Relaxed crystal structures

GdIr3B2 (P6/mmm), relaxed in r2SCAN:
{"group": "P6/mmm", "cell": {"a": 5.475, "c": 3.108}, "sites": [["Gd", "1a", 0, 0, 0], ["Ir", "3g", 0.5, 0, 0.5], ["B", "2c", "1/3", "2/3", 0]]}

GdRh3B2 (P6/mmm), relaxed in r2SCAN:
{"group": "P6/mmm", "cell": {"a": 5.462, "c": 3.054}, "sites": [["Gd", "1a", 0, 0, 0], ["Rh", "3g", 0.5, 0, 0.5], ["B", "2c", "1/3", "2/3", 0]]}

GdIr5 (P6/mmm), relaxed in r2SCAN:
{"group": "P6/mmm", "cell": {"a": 5.268, "c": 4.313}, "sites": [["Gd", "1a", 0, 0, 0], ["Ir", "3g", 0.5, 0, 0.5], ["Ir", "2c", "1/3", "2/3", 0]]}

GdIr3Be2 (P6/mmm), relaxed in r2SCAN:
{"group": "P6/mmm", "cell": {"a": 5.395, "c": 3.457}, "sites": [["Gd", "1a", 0, 0, 0], ["Ir", "3g", 0.5, 0, 0.5], ["Be", "2c", "1/3", "2/3", 0]]}

GdOs3B2 (P6/mmm), relaxed in r2SCAN:
{"group": "P6/mmm", "cell": {"a": 5.542, "c": 3.022}, "sites": [["Gd", "1a", 0, 0, 0], ["Os", "3g", 0.5, 0, 0.5], ["B", "2c", "1/3", "2/3", 0]]}

GdPt5 (P6/mmm), relaxed in r2SCAN:
{"group": "P6/mmm", "cell": {"a": 5.328, "c": 4.428}, "sites": [["Gd", "1a", 0, 0, 0], ["Pt", "3g", 0.5, 0, 0.5], ["Pt", "2c", "1/3", "2/3", 0]]}

GdIr3Si2 (P6/mmm), relaxed in r2SCAN:
{"group": "P6/mmm", "cell": {"a": 5.535, "c": 3.669}, "sites": [["Gd", "1a", 0, 0, 0], ["Ir", "3g", 0.5, 0, 0.5], ["Si", "2c", "1/3", "2/3", 0]]}

GdPt3B2 (P6/mmm), relaxed in r2SCAN:
{"group": "P6/mmm", "cell": {"a": 5.439, "c": 3.314}, "sites": [["Gd", "1a", 0, 0, 0], ["Pt", "3g", 0.5, 0, 0.5], ["B", "2c", "1/3", "2/3", 0]]}

GdIr2Pt3 (P6/mmm), relaxed in r2SCAN:
{"group": "P6/mmm", "cell": {"a": 5.293, "c": 4.395}, "sites": [["Gd", "1a", 0, 0, 0], ["Pt", "3g", 0.5, 0, 0.5], ["Ir", "2c", "1/3", "2/3", 0]]}

GdNi2Ir3 (P6/mmm), relaxed in r2SCAN:
{"group": "P6/mmm", "cell": {"a": 5.201, "c": 4.02}, "sites": [["Gd", "1a", 0, 0, 0], ["Ir", "3g", 0.5, 0, 0.5], ["Ni", "2c", "1/3", "2/3", 0]]}
